Relaxed structures: amorphous SiO2/HfO2 with an oxide layer of 75% Ba and 25% Be

Each slab has the added oxide between SiO2 below and HfO2 above. Learned potentials melted, quenched and relaxed it. DFT then relaxed only its middle, for up to 12 steps.

A slab (Ba6Be2Hf24O104Si24), relaxed in r2SCAN:
160
Lattice="10.5 0 0 0 10.5 0 0 0 29" pbc="T T F"
O 0.076 7.246 5.042
O 2.615 6.814 5.218
O 3.907 4.44 5.622
O 7.717 6.801 5.571
O 5.443 2.107 5.708
O 1.752 9.341 5.684
O 6.523 4.466 5.759
Si 1.427 7.761 5.793
O 3.986 0.092 5.868
O 5.176 6.732 5.86
Si 9.23 7.217 5.971
Si 3.738 6.014 6.05
O 6.92 10.473 6.054
Si 5.208 3.607 6.185
O 9.103 8.836 6.157
Si 6.545 5.991 6.327
Si 5.449 0.635 6.388
Si 2.524 10.424 6.615
O 1.488 1.186 6.841
Si 8.323 10.082 6.824
O 9.348 0.839 7.027
O 9.539 5.99 7.015
O 10.342 3.313 7.055
O 1.266 7.563 7.41
Si 0.108 1.765 7.536
O 3.376 6.123 7.635
O 5.057 3.62 7.802
Si 10.142 4.735 7.836
O 5.37 0.556 8.007
O 6.45 5.825 7.978
O 2.964 9.984 8.134
O 7.96 9.428 8.251
O 1.083 5.178 8.446
Si 2.001 6.512 8.406
Si 5.653 4.68 8.865
Si 4.172 0.146 9.013
O 0.474 1.914 9.088
O 9.224 4.705 9.196
Si 8.586 9.538 9.755
O 8.558 2.137 9.902
O 6.292 3.585 9.876
O 4.738 5.585 9.873
O 2.355 6.8 9.928
O 4.623 9.323 9.851
O 9.936 10.432 9.889
O 3.817 1.306 10.069
O 8.949 8.068 10.408
Si 10.113 1.664 10.5
Si 7.435 2.907 10.744
O 7.523 10.281 10.706
Si 9.499 4.567 10.798
Si 3.569 6.111 10.882
Ba 1.353 9.074 10.905
O 10.482 3.312 11.102
O 1.494 1.165 11.411
Si 4.56 8.95 11.418
O 8.074 4.194 11.527
O 9.927 5.947 11.547
Si 3.117 1.175 11.6
O 3.871 7.51 11.664
O 3.201 5.02 11.938
Si 9.293 7.429 11.919
Si 7.927 0.597 12.043
O 6.903 1.904 11.956
O 6.03 8.779 11.98
O 9.462 1.13 12.05
O 3.565 10.09 12.112
O 10.36 8.316 12.685
O 3.684 2.1 12.774
O 7.958 7.368 12.872
Ba 1.516 3.651 13.249
Ba 5.434 3.997 13.286
Si 6.956 8.612 13.282
O 7.75 10.1 13.327
O 6.065 8.412 14.557
Ba 10.064 9.957 14.96
Ba 3.808 0.679 15.283
O 5.394 5.594 15.269
O 0.62 4.33 15.434
O 1.83 8.85 15.492
O 5.773 2.649 15.643
O 3.205 3.315 15.624
Hf 6.056 7.23 16.251
O 8.075 7.861 16.331
O 1.028 1.337 16.366
O 4.262 8.137 16.6
Hf 4.779 4.141 16.662
Si 2.616 8.262 16.747
O 8.083 0.291 16.753
Hf 1.493 3.333 16.831
Ba 10.085 6.193 16.8
O 8.003 3.32 17.215
O 5.351 0.164 17.251
Hf 6.693 1.749 17.256
O 2.131 6.916 17.466
O 6.056 5.679 17.709
O 3.103 4.535 17.941
O 10.243 9.079 17.93
Hf 8.19 9.195 17.888
O 2.686 9.532 17.891
O 0.057 4.066 18.099
Hf 1.102 0.439 18.217
O 5.038 2.845 18.238
O 6.393 8.27 18.215
O 2.344 1.939 18.612
Hf 4.667 9.323 18.563
Hf 8.905 3.26 18.89
O 10.064 1.509 19.008
O 7.306 1.748 19.236
O 8.51 7.327 19.224
Hf 2.877 6.266 19.41
Hf 6.575 6.336 19.508
O 4.526 7.471 19.549
Hf 3.465 3.315 19.562
O 1.367 7.375 19.917
Hf 10.18 8.222 19.935
O 8.026 4.786 19.959
O 5.192 0.006 20.057
O 1.899 4.6 20.11
O 4.781 4.894 20.102
O 8.699 9.948 20.066
O 0.857 10.096 20.108
Be 9.942 0.534 20.196
Be 6.45 0.961 20.189
O 3.113 0.992 21.733
O 6.619 0.987 21.731
O 10.122 0.992 21.734
O 3.108 6.24 21.716
O 6.619 6.233 21.712
O 10.125 6.239 21.715
O 3.12 3.71 21.927
O 6.62 3.705 21.917
O 10.121 3.71 21.926
O 3.119 8.964 21.916
O 6.621 8.96 21.91
O 10.123 8.964 21.916
Hf 1.37 4.827 22.205
Hf 4.871 4.821 22.2
Hf 8.37 4.821 22.2
Hf 1.371 10.083 22.214
Hf 4.871 10.077 22.209
Hf 8.372 10.077 22.209
Hf 3.12 2.241 23.32
Hf 6.62 2.238 23.317
Hf 10.12 2.24 23.321
Hf 3.119 7.489 23.302
Hf 6.621 7.486 23.296
Hf 10.122 7.487 23.301
O 1.369 0.945 23.696
O 4.871 0.942 23.686
O 8.37 0.94 23.689
O 1.37 3.389 23.739
O 4.874 3.387 23.739
O 8.367 3.385 23.738
O 1.369 6.194 23.68
O 4.869 6.193 23.667
O 8.372 6.19 23.668
O 1.371 8.637 23.733
O 4.873 8.633 23.728
O 8.369 8.63 23.726

A slab (Ba6Be2Hf24O104Si24), relaxed in r2SCAN:
160
Lattice="10.5 0 0 0 10.5 0 0 0 29" pbc="T T F"
O 3.287 2.171 5.143
O 3.533 9.895 5.087
O 1.272 0.677 5.176
O 3.229 7.18 5.437
O 9.991 2.781 5.53
Si 2.821 0.724 5.69
O 2.45 4.68 5.654
O 5.011 3.895 5.831
O 9.232 0.253 5.879
Si 0.002 1.269 5.937
O 7.404 2.807 5.987
Si 3.462 3.5 6.05
Si 3.416 8.642 6.118
Si 2.376 6.126 6.348
Si 8.826 3.444 6.458
O 0.836 6.633 6.51
O 8.62 5.064 6.557
Si 6.089 3.212 6.834
O 1.993 8.897 6.914
O 7.237 9.408 7.005
O 4.726 8.61 7.051
Si 8.752 9.887 7.179
O 3.221 0.674 7.296
O 6.768 6.92 7.251
Si 0.744 7.982 7.44
O 9.786 8.64 7.351
O 0.48 1.343 7.497
O 3.233 3.182 7.649
O 5.498 1.942 7.657
Si 7.53 5.58 7.673
Si 6.188 8.374 7.669
O 6.457 4.384 7.886
O 3.021 6.167 7.863
O 9.069 2.975 8
Si 3.953 1.817 8.198
O 8.807 0.345 8.498
Si 9.789 1.639 8.557
O 1.129 7.58 8.988
O 8.081 5.838 9.147
Si 2.396 6.448 9.338
O 6.145 8.575 9.287
O 3.838 1.313 9.686
O 1.869 5.146 9.995
O 10.316 1.806 10.051
O 3.484 7.275 10.272
Ba 10.079 5.697 10.627
Si 6.699 9.458 10.577
O 6.122 0.417 10.678
O 8.342 9.12 10.733
Ba 1.668 9.914 10.69
Be 4.924 1.377 10.803
Ba 5.91 5.893 10.858
Si 0.062 2.212 11.646
O 1.684 2.381 11.622
O 4.443 2.376 11.88
O 1.488 7.5 11.945
Si 3.073 7.327 11.95
O 6.431 8.526 11.953
O 9.782 3.495 12.13
Si 8.081 8.299 12.181
O 8.266 6.715 12.313
O 10.224 0.77 12.382
O 3.696 8.824 12.394
Si 3.011 2.171 12.55
O 3.962 6.238 12.693
O 2.792 0.563 12.889
O 8.939 9.089 13.294
Si 3.784 9.954 13.561
Si 9.758 10.437 13.736
O 2.774 3 13.911
O 5.15 0.174 13.984
Ba 9.319 5.003 14.175
O 0.577 10.029 14.552
O 8.8 0.816 14.664
O 3.27 9.345 15.018
Ba 4.171 6.728 15.314
Si 3.264 2.846 15.454
O 4.752 3.445 15.545
O 7.901 3.453 15.485
O 10.386 3.239 15.759
O 3.199 1.29 15.946
O 5.87 8.726 15.896
Hf 5.213 10.487 16
O 2.319 3.927 16.239
Hf 1.671 10.075 16.211
Hf 8.995 1.84 16.32
O 0.493 5.672 16.509
O 6.64 1.338 16.596
Hf 6.358 3.588 16.662
Si 0.802 4.082 16.774
O 1.19 8.207 16.753
O 0.367 0.95 17.025
O 6.108 5.535 17.008
Si 0.525 6.977 17.524
O 4.007 6.823 17.932
O 9.481 7.17 18.014
Ba 7.004 8.011 17.969
O 8.324 2.722 18.092
Be 5.09 5.74 18.133
O 2.551 10.421 18.176
O 0.488 3.565 18.299
O 5.32 10.181 18.266
O 8.311 10.41 18.299
O 3.185 2.895 18.39
O 5.876 3.086 18.541
Hf 1.643 1.699 18.625
Hf 6.708 1.227 18.786
O 1.232 6.538 18.943
O 4.981 5.282 19.583
Hf 3.243 6.543 19.74
Hf 9.341 3.146 19.767
Hf 3.882 10.317 19.781
O 0.062 1.46 19.878
Hf 4.303 3.314 19.898
O 0.269 8.794 20.002
Hf 9.438 10.203 19.952
O 8.916 5.053 20.144
Hf 9.822 7.034 20.056
O 5.239 1.352 20.203
O 3.184 8.477 20.349
O 2.687 1.372 20.387
O 8.038 1.534 20.401
O 8.241 8.381 20.355
O 2.688 4.757 20.46
O 4.027 3.201 22.023
O 9.28 3.196 22.039
O 4.028 6.703 22.019
O 9.279 6.698 22.04
O 4.026 10.204 22.022
O 9.278 10.194 22.037
O 1.502 3.201 22.221
O 6.753 3.204 22.228
O 1.499 6.701 22.216
O 6.755 6.706 22.228
O 1.499 10.198 22.218
O 6.752 10.207 22.229
Hf 2.619 1.45 22.504
Hf 7.87 1.454 22.523
Hf 2.618 4.953 22.503
Hf 7.87 4.954 22.524
Hf 2.618 8.451 22.501
Hf 7.87 8.456 22.522
Hf 0.039 3.197 23.618
Hf 5.28 3.205 23.611
Hf 0.038 6.699 23.618
Hf 5.28 6.705 23.608
Hf 0.037 10.197 23.616
Hf 5.278 10.206 23.611
O 1.189 1.447 24.035
O 9.247 1.448 23.992
O 3.988 1.457 23.979
O 6.43 1.457 24.046
O 9.242 4.946 23.997
O 1.185 4.952 24.036
O 3.987 4.958 23.977
O 6.427 4.956 24.041
O 1.187 8.445 24.036
O 3.987 8.455 23.975
O 6.427 8.457 24.041
O 9.243 8.454 23.995

A slab (Ba6Be2Hf24O104Si24), relaxed in r2SCAN:
160
Lattice="10.5 0 0 0 10.5 0 0 0 29" pbc="T T F"
O 6.418 1.572 5.248
O 4.098 6.416 5.249
O 6.151 4.342 5.274
O 1.29 6.825 5.293
O 8.534 3.008 5.421
O 9.166 7.465 5.393
O 7.341 9.453 5.555
O 0.769 2.7 5.82
Si 6.956 3.012 5.817
O 6.619 6.899 5.825
O 4.811 10.078 5.813
O 10.021 4.987 5.883
Si 5.498 5.743 5.881
Si 6.309 0.128 6.007
Si 10.364 6.546 6.023
Si 2.75 7.057 5.988
Si 7.791 7.989 6.108
Si 9.867 3.431 6.228
O 2.774 8.665 6.219
O 2.642 0.963 6.278
Si 3.431 10.082 6.642
Si 2.055 2.389 6.776
O 3.116 3.634 6.796
O 5.06 5.32 7.388
O 2.64 6.227 7.382
O 6.863 2.955 7.45
O 6.517 0.387 7.592
O 10.346 6.828 7.634
Si 3.524 4.917 7.741
O 8.091 8.083 7.715
O 9.66 3.035 7.803
O 3.594 10.123 8.248
O 1.585 2.335 8.334
Si 6.589 1.735 8.478
Si 9.029 7.041 8.555
O 8.13 5.674 8.729
O 5.115 2.254 9.023
Si 0.174 2.703 9.028
O 3.61 4.498 9.306
O 7.472 1.479 9.78
O 6.18 7.041 9.76
O 10.228 1.442 9.938
Si 4.837 3.565 9.936
O 0.385 4.006 9.945
Si 3.379 9.939 9.878
Si 7.133 5.745 10.007
O 9.319 7.56 10.037
O 6.196 4.422 10.087
O 4.295 8.64 10.22
O 1.905 9.479 10.375
Ba 2.175 6.527 10.64
O 6.765 9.549 10.571
Si 5.787 8.263 10.733
O 3.78 0.678 10.822
Si 7.17 0.519 11.073
O 4.445 3.126 11.421
O 7.966 5.868 11.358
Si 9.973 1.327 11.546
Si 0.376 4.135 11.615
Si 9.391 7.007 11.666
O 10.387 5.675 11.752
O 0.311 8.109 11.803
O 8.562 0.579 11.885
Si 1.261 9.384 11.947
O 6.038 1.17 12.017
Si 4.419 1.59 12.027
O 9.902 2.872 12.071
O 0.561 0.351 12.226
O 1.826 4.091 12.195
O 5.779 7.783 12.245
O 3.388 6.631 12.784
Ba 7.103 3.84 13.109
O 8.776 7.529 13.067
O 2.337 9.11 13.09
Si 4.878 6.999 13.368
O 3.871 1.634 13.487
Be 2.784 7.765 13.892
O 5.569 5.706 13.984
O 9.052 5.105 14.237
Be 9.205 6.642 14.285
Ba 2.789 4.498 14.521
O 4.413 8.084 14.479
O 8.583 2.261 14.668
Ba 8.979 10.077 14.899
O 2.006 7.119 15.09
Ba 3.502 10.338 15.302
O 9.661 7.341 15.548
Hf 9.151 3.795 15.66
O 0.739 3.571 15.949
O 1.045 9.687 16.058
O 7.218 4.253 16.339
O 6.943 9.645 16.286
Ba 6.182 7.005 16.416
Hf 0.821 7.623 16.549
O 4.855 1.732 17.504
O 4.74 4.9 17.45
O 9.605 4.954 17.516
O 4.638 9.108 17.52
O 9.737 8.897 17.637
O 7.434 1.727 17.658
O 10.279 1.722 17.748
Hf 6.193 0.038 17.803
Hf 6.184 3.413 17.776
Hf 0.781 3.848 17.914
O 1.891 5.581 17.882
Hf 0.67 10.346 17.962
O 1.77 8.428 18.299
O 2.461 0.349 18.675
O 7.54 6.966 18.77
O 2.425 3.279 18.94
Hf 3.555 5.166 18.991
Hf 3.529 8.857 19.109
Hf 3.723 1.781 19.235
Hf 8.796 1.764 19.163
O 7.546 3.678 19.238
Hf 8.696 5.374 19.238
Hf 8.695 8.556 19.248
O 7.56 10.254 19.233
O 4.301 6.999 19.526
O 4.835 0.027 19.698
O 10.064 0.004 19.712
O 4.881 3.502 19.652
O 10.083 3.513 19.67
O 9.963 6.952 19.746
O 3.6 1.747 21.325
O 8.85 1.747 21.328
O 3.6 5.249 21.325
O 8.85 5.248 21.327
O 3.601 8.747 21.325
O 8.85 8.745 21.327
O 0.877 1.744 21.527
O 6.129 1.746 21.523
O 0.878 5.244 21.525
O 6.129 5.245 21.522
O 0.879 8.745 21.524
O 6.128 8.747 21.521
Hf 5.017 3.497 21.808
Hf 10.266 3.493 21.813
Hf 5.016 6.996 21.807
Hf 10.266 6.993 21.812
Hf 5.017 10.497 21.809
Hf 10.267 10.492 21.812
Hf 2.353 1.744 22.912
Hf 7.603 1.745 22.913
Hf 2.354 5.243 22.912
Hf 7.603 5.245 22.912
Hf 2.355 8.742 22.911
Hf 7.602 8.745 22.911
O 1.208 3.494 23.34
O 3.649 3.496 23.28
O 6.458 3.497 23.336
O 8.899 3.497 23.286
O 1.21 6.994 23.337
O 3.65 6.996 23.283
O 6.458 6.996 23.334
O 8.899 6.996 23.287
O 1.208 10.493 23.337
O 3.651 10.495 23.281
O 6.457 10.497 23.334
O 8.899 10.494 23.285

A slab (Ba6Be2Hf24O104Si24), relaxed in r2SCAN:
160
Lattice="10.5 0 0 0 10.5 0 0 0 29" pbc="T T F"
O 2.559 4.74 5.135
O 4.433 6.752 5.149
O 5.259 4.156 5.205
O 10.474 4.151 5.472
Si 4.066 5.213 5.583
O 2.59 8.597 5.582
O 5.133 9.379 5.645
O 5.955 1.586 5.69
O 7.864 3.404 5.883
O 10.284 9.016 5.86
Si 4.122 8.143 5.988
Si 6.244 3.152 6.069
Si 1.242 4.993 6.087
O 0.971 6.608 6.118
O 7.634 10.082 6.146
Si 6.064 0.06 6.303
Si 1.165 8.214 6.29
Si 9.262 3.897 6.547
Si 8.955 9.348 6.786
O 3.843 5.244 7.182
O 9.126 5.378 7.189
O 8.441 7.936 7.359
O 5.896 3.523 7.615
O 1.379 4.453 7.639
O 4.256 7.725 7.586
O 5.434 0.229 7.803
O 9.848 2.943 7.762
O 1.408 8.662 7.823
O 6.817 6.023 7.963
Si 8.358 6.497 8.039
O 9.446 10.3 8
Si 3.867 6.323 8.376
Si 0.545 3.571 8.736
Si 6.134 4.733 8.677
O 2.49 6.546 9.122
Si 1.842 8.036 9.248
Si 8.738 0.147 9.444
Si 5.716 0.213 9.38
O 7.24 0.743 9.375
O 4.85 5.483 9.368
O 1.398 2.572 9.629
O 8.79 6.553 9.594
O 0.067 4.734 9.767
O 7.103 4.271 9.916
O 5.496 9.219 9.965
O 9.553 1.363 10.136
O 0.52 7.616 10.053
O 2.89 8.9 10.087
O 4.79 1.198 10.29
Si 10.225 6.223 10.254
O 8.597 9.443 10.534
Si 4.292 8.742 10.974
Si 1.64 2.581 11.252
O 2.383 1.162 11.506
Si 7.21 4.215 11.535
Si 3.972 0.929 11.688
Si 9.333 1.783 11.678
O 4.539 7.356 11.674
O 8.233 2.973 11.916
O 2.416 3.763 11.911
O 10.335 6.047 11.87
O 0.234 2.436 12.144
Si 8.209 9.557 12.147
O 4.09 9.876 12.122
O 5.803 4 12.21
O 7.875 5.548 12.356
O 8.955 0.487 12.561
O 8.787 8.085 12.69
Ba 2.781 5.958 12.784
Si 9.145 6.525 12.835
O 6.758 9.629 12.766
O 4.473 1.755 12.958
Be 5.463 2.889 13.186
Ba 6.158 7.312 13.786
O 1.18 7.669 14.005
O 9.459 6.232 14.398
Ba 1.905 1.778 14.549
O 6.103 2.815 14.562
O 0.528 10.301 14.568
Ba 8.642 3.585 14.767
O 4.514 5.525 14.915
Si 1.377 9.037 14.943
Be 0.062 7.194 14.953
Ba 5.39 0.227 15.147
O 2.933 9.351 15.256
Hf 5.138 3.992 15.94
O 0.138 2.923 16.037
O 6.68 8.582 16.027
O 0.444 8.14 16.188
O 3.735 2.573 16.271
O 7.051 3.872 16.741
Ba 3.65 7.5 16.947
O 4.532 4.42 17.845
O 1.803 1.241 17.92
Hf 0.157 2.578 17.909
O 5.808 6.533 17.91
Hf 6.912 8.119 17.891
O 8.842 1.442 17.959
O 1.653 6.28 17.951
O 8.852 7.133 18.109
O 5.568 1.764 18.171
Hf 0.392 7.782 18.237
O 5.132 9.307 18.259
Hf 3.501 2.673 18.358
Hf 7.387 2.875 18.395
O 1.687 3.694 18.568
O 9.289 3.989 18.61
O 2.097 8.889 18.583
O 7.381 9.586 19.289
O 10.341 9.435 19.382
Hf 1.726 0.051 19.514
Hf 5.559 0.23 19.494
Hf 5.287 5.429 19.547
Hf 8.913 0.276 19.646
Hf 8.686 5.688 19.576
O 7.005 4.309 19.69
Hf 2.102 5.335 19.651
O 3.606 1.079 19.89
O 0.147 1.47 20.034
O 3.714 3.993 20.025
O 0.138 6.473 20.024
O 3.641 6.636 20.019
O 7.215 1.517 20.109
O 7.061 6.799 20.117
O 1.877 0.26 21.715
O 5.375 0.261 21.715
O 8.879 0.261 21.715
O 1.875 5.511 21.713
O 5.377 5.512 21.714
O 8.878 5.511 21.712
O 1.877 2.786 21.907
O 5.377 2.787 21.909
O 8.874 2.787 21.907
O 1.876 8.038 21.905
O 5.377 8.038 21.908
O 8.876 8.037 21.907
Hf 0.125 1.672 22.197
Hf 3.626 1.671 22.198
Hf 7.125 1.672 22.198
Hf 0.125 6.922 22.195
Hf 3.626 6.923 22.196
Hf 7.126 6.923 22.196
Hf 1.877 4.258 23.296
Hf 5.377 4.258 23.297
Hf 8.876 4.258 23.297
Hf 1.877 9.508 23.297
Hf 5.377 9.508 23.298
Hf 8.877 9.508 23.298
O 0.127 0.302 23.672
O 3.626 0.302 23.673
O 7.126 0.3 23.672
O 0.126 3.111 23.72
O 3.626 3.111 23.723
O 7.126 3.11 23.725
O 0.125 5.552 23.67
O 3.625 5.552 23.67
O 7.128 5.551 23.67
O 0.127 8.36 23.721
O 3.625 8.36 23.722
O 7.127 8.36 23.724

A slab (Ba6Be2Hf24O104Si24), relaxed in r2SCAN:
160
Lattice="10.5 0 0 0 10.5 0 0 0 29" pbc="T T F"
O 8.712 0.802 5.169
O 3.571 0.845 5.336
O 0.924 1.578 5.284
O 3.072 6.178 5.325
O 9.361 3.34 5.411
O 2.744 3.464 5.425
O 8.337 8.736 5.61
O 6.132 10.405 5.567
Si 9.87 1.815 5.748
O 0.664 5.128 5.732
O 8.807 6.131 5.82
O 4.128 8.732 5.795
Si 2.43 1.911 5.853
Si 7.721 10.218 5.912
Si 2.249 4.91 5.973
Si 4.583 10.281 6.094
Si 9.651 4.77 6.154
Si 3.612 7.319 6.381
Si 8.448 7.494 6.651
O 4.711 6.505 7.259
O 7.008 7.413 7.344
O 9.931 1.533 7.352
O 2.352 7.602 7.391
O 2.51 1.845 7.48
O 7.852 10.403 7.525
O 2.392 4.998 7.598
O 4.439 0.126 7.697
O 9.295 4.494 7.727
O 9.434 7.773 7.929
O 7.606 2.42 8.021
O 6.715 4.896 8.109
Si 6.062 6.389 8.119
Si 8.604 1.15 8.206
Si 2.115 6.365 8.429
Si 3.667 1.329 8.498
Si 7.96 3.932 8.48
O 4.771 2.489 8.875
O 0.77 6.691 9.246
Si 9.822 7.352 9.439
O 3.204 6.255 9.631
O 5.69 6.744 9.641
O 2.94 0.725 9.813
O 8.898 1.009 9.751
Be 4.568 5.673 10.023
O 8.233 3.822 10.054
O 8.924 6.234 10.163
O 9.684 8.644 10.418
Si 5.194 2.823 10.453
O 5.231 4.406 10.653
O 6.547 1.958 10.922
Ba 4.156 8.537 10.907
Si 8.067 1.331 11.111
Si 8.901 4.895 11.08
Si 2.76 1.283 11.373
O 10.399 4.305 11.44
O 4.005 2.353 11.486
O 1.336 2.038 11.632
O 7.929 10.314 11.696
Si 9.091 9.17 11.844
O 9.102 2.118 12.063
O 3.071 0.06 12.322
Si 0.053 2.875 12.251
O 8.106 5.06 12.441
O 3.732 6.501 12.502
O 8.358 8.005 12.712
O 10.347 9.697 12.713
O 5.774 8.407 13.135
Ba 5.764 5.181 13.244
O 1.482 7.678 13.151
Si 2.692 6.724 13.668
O 0.247 3.16 13.81
Si 7.195 8.238 13.852
Si 0.619 8.912 13.932
Ba 9.702 5.686 14.373
Ba 4.151 9.907 14.508
O 2.366 5.349 14.557
O 7.247 6.9 14.818
O 7.533 9.574 14.801
O 1.512 9.96 14.766
O 10.165 8.067 14.892
O 3.307 7.555 15.016
Ba 1.673 1.929 15.313
O 5.313 5.523 16.095
O 5.968 0.767 16.189
Be 6.384 6.877 16.157
Si 6.747 9.833 16.195
Hf 3.364 6.046 16.258
O 5.718 8.499 16.264
Ba 0.456 8.622 17.229
O 1.843 6.157 17.535
O 7.373 9.658 17.671
O 1.942 0.355 17.767
O 4.322 3.288 17.843
O 6.853 6.713 17.764
O 1.627 3.23 17.864
O 6.842 3.297 17.888
O 9.597 6.351 17.853
O 9.695 0.162 17.966
O 4.261 6.827 18.018
Hf 5.594 1.613 18.129
O 9.639 3.229 18.073
O 4.638 10.202 18.215
Hf 5.724 4.944 18.251
Hf 0.369 4.898 18.417
Hf 5.656 8.416 18.455
Hf 0.46 1.58 18.556
O 7.12 1.336 19.414
Hf 8.372 6.754 19.441
O 1.967 8.514 19.367
Hf 8.197 3.193 19.492
Hf 3.032 3.267 19.505
Hf 8.441 10.146 19.466
Hf 2.994 10.291 19.454
Hf 2.905 6.796 19.574
O 7.153 5.025 19.683
O 1.83 5.005 19.837
O 7.104 8.428 19.797
O 4.393 1.622 19.868
O 4.412 4.953 19.882
O 9.604 8.46 19.891
O 1.853 1.553 19.998
O 9.636 4.981 20.02
O 4.367 8.396 20.036
O 9.571 1.516 20.068
O 3.224 3.23 21.629
O 8.479 3.248 21.628
O 3.23 6.72 21.635
O 8.482 6.748 21.627
O 3.224 10.243 21.638
O 8.476 10.237 21.636
O 0.501 3.241 21.83
O 5.753 3.239 21.816
O 0.509 6.742 21.827
O 5.755 6.736 21.818
O 0.502 10.239 21.843
O 5.748 10.24 21.832
Hf 4.632 1.491 22.119
Hf 9.89 1.491 22.121
Hf 4.633 4.986 22.113
Hf 9.889 4.994 22.114
Hf 4.641 8.485 22.116
Hf 9.889 8.489 22.126
Hf 1.973 3.237 23.218
Hf 7.217 3.244 23.209
Hf 1.972 6.733 23.22
Hf 7.223 6.739 23.209
Hf 1.974 10.237 23.226
Hf 7.22 10.241 23.217
O 3.263 1.49 23.595
O 6.07 1.496 23.642
O 8.509 1.498 23.583
O 0.82 4.992 23.647
O 3.263 4.977 23.589
O 6.068 4.99 23.638
O 8.51 4.998 23.58
O 3.265 8.481 23.583
O 6.074 8.487 23.64
O 8.512 8.49 23.592
O 0.822 1.492 23.651
O 0.824 8.484 23.656

A slab (Ba6Be2Hf24O104Si24), relaxed in r2SCAN:
160
Lattice="10.5 0 0 0 10.5 0 0 0 29" pbc="T T F"
O 4.519 5.859 5.13
O 4.384 8.617 5.231
O 6.736 7.377 5.269
O 4.951 3.143 5.464
O 8.844 5.83 5.607
O 5.227 0.574 5.666
Si 5.155 7.275 5.653
O 8.979 3.137 5.806
O 2.621 10.382 5.918
O 0.638 4.596 6.063
Si 4.517 4.554 6.121
Si 4.161 9.939 6.138
Si 8.043 7.101 6.204
O 8.569 0.456 6.312
Si 9.541 4.578 6.322
O 9.036 8.365 6.265
O 1.422 2.11 6.373
Si 5.426 1.963 6.481
Si 8.461 1.982 6.828
O 3.075 4.313 6.814
Si 1.624 3.633 6.928
Si 1.598 0.597 6.954
O 6.899 2.22 7.047
Si 9.264 9.726 7.102
O 0.322 10.137 7.147
O 5.689 4.797 7.228
O 5.017 7.252 7.279
O 7.51 6.721 7.701
O 4.508 1.939 7.835
O 4.37 9.854 7.777
O 9.303 4.631 7.956
Si 6.006 6.187 8
O 9.339 2.092 8.209
O 2.257 0.732 8.432
O 1.1 3.578 8.481
Si 3.866 0.668 8.619
O 8.564 9.489 8.569
Si 10.008 3.449 8.841
O 0.916 7.506 9.467
O 5.746 6.136 9.575
O 4.28 0.534 10.129
Ba 9.361 6.348 10.103
Si 8.686 9.845 10.183
O 9.747 3.737 10.368
O 3.397 7.082 10.61
O 7.338 0.142 10.724
O 10.138 10.345 10.67
Si 1.815 7.461 10.758
O 5.575 8.516 10.799
Si 5.005 6.975 10.864
O 8.214 8.512 11.104
O 3.626 2.921 11.173
Si 3.574 1.35 11.329
O 1.984 0.888 11.45
Si 6.762 9.293 11.546
O 1.716 8.863 11.639
Ba 6.137 3.831 11.678
O 1.049 6.345 11.747
Si 0.853 10.241 11.8
O 5.531 6.187 12.105
Ba 1.292 3.319 12.321
O 4.49 0.866 12.578
O 6.475 9.418 13.117
O 0.371 10.488 13.3
Si 0.964 6.215 13.416
O 10.262 5.095 13.594
O 5.242 3.268 13.83
O 2.333 5.477 13.78
Si 4.615 1.819 13.927
O 8.356 0.303 14.13
O 0.611 7.57 14.134
O 3.061 1.917 14.369
Be 9.817 0.062 14.521
O 8.411 3.511 14.456
Ba 2.688 9.035 14.489
Si 6.884 10.336 14.464
O 5.733 0.953 14.765
Si 9.83 4.048 14.872
O 0.536 2.949 15.12
Be 3.073 5.436 15.098
Ba 8.73 7.51 15.262
O 3.81 6.767 15.529
O 6.776 9.401 15.779
O 6.495 6.372 15.898
O 10.069 10.015 15.955
Ba 6.559 3.689 16.127
O 2.951 4.257 16.062
O 9.762 5.116 16.133
Hf 2.273 2.228 16.193
O 3.179 0.201 16.297
Si 5.086 6.732 16.513
O 5.028 8.08 17.541
O 3.917 2.644 17.63
O 1.299 0.83 17.731
O 4.764 5.626 17.721
O 8.588 3.373 17.828
O 8.434 8.426 17.776
Hf 6.628 9.611 17.806
O 1.286 3.319 17.877
O 1.417 5.874 17.89
O 1.334 8.731 17.888
Hf 10.067 9.94 17.935
Hf 10.195 4.602 18.027
O 7.969 0.549 18.112
Hf 3.017 4.623 18.138
Hf 2.97 10.043 18.145
O 5.063 0.232 18.427
Hf 8.389 2.147 19.331
O 9.852 6.116 19.274
Hf 1.373 7.308 19.341
Hf 4.626 1.971 19.392
Hf 4.903 7.064 19.44
O 10.048 0.857 19.498
Hf 1.228 1.993 19.457
O 6.681 6.14 19.505
Hf 8.266 7.311 19.472
O 2.906 0.816 19.721
O 6.476 2.79 19.702
O 3.146 6.079 19.663
O 3.161 8.58 19.742
O 10.101 8.627 19.832
O 6.561 8.716 19.758
O 3.068 3.403 19.885
O 10.119 3.404 19.89
O 1.325 2.227 21.525
O 4.817 2.225 21.526
O 8.312 2.225 21.527
O 1.321 7.483 21.5
O 4.814 7.478 21.504
O 8.313 7.48 21.501
O 1.321 4.754 21.71
O 4.817 4.751 21.72
O 8.317 4.751 21.715
O 1.323 10.01 21.698
O 4.826 10.008 21.701
O 8.321 10.008 21.699
Hf 3.068 3.636 22.012
Hf 6.566 3.637 22.013
Hf 10.07 3.639 22.008
Hf 3.073 8.891 21.98
Hf 6.572 8.89 21.983
Hf 10.072 8.893 21.978
Hf 1.324 0.969 23.102
Hf 4.824 0.969 23.105
Hf 8.322 0.969 23.104
Hf 1.32 6.232 23.089
Hf 4.817 6.232 23.096
Hf 8.318 6.231 23.091
O 3.07 2.263 23.486
O 6.566 2.265 23.488
O 10.071 2.265 23.477
O 3.065 5.081 23.532
O 6.569 5.084 23.531
O 10.071 5.084 23.525
O 3.066 7.523 23.457
O 6.566 7.524 23.459
O 10.068 7.523 23.45
O 3.075 10.319 23.516
O 6.575 10.32 23.522
O 10.073 10.321 23.516
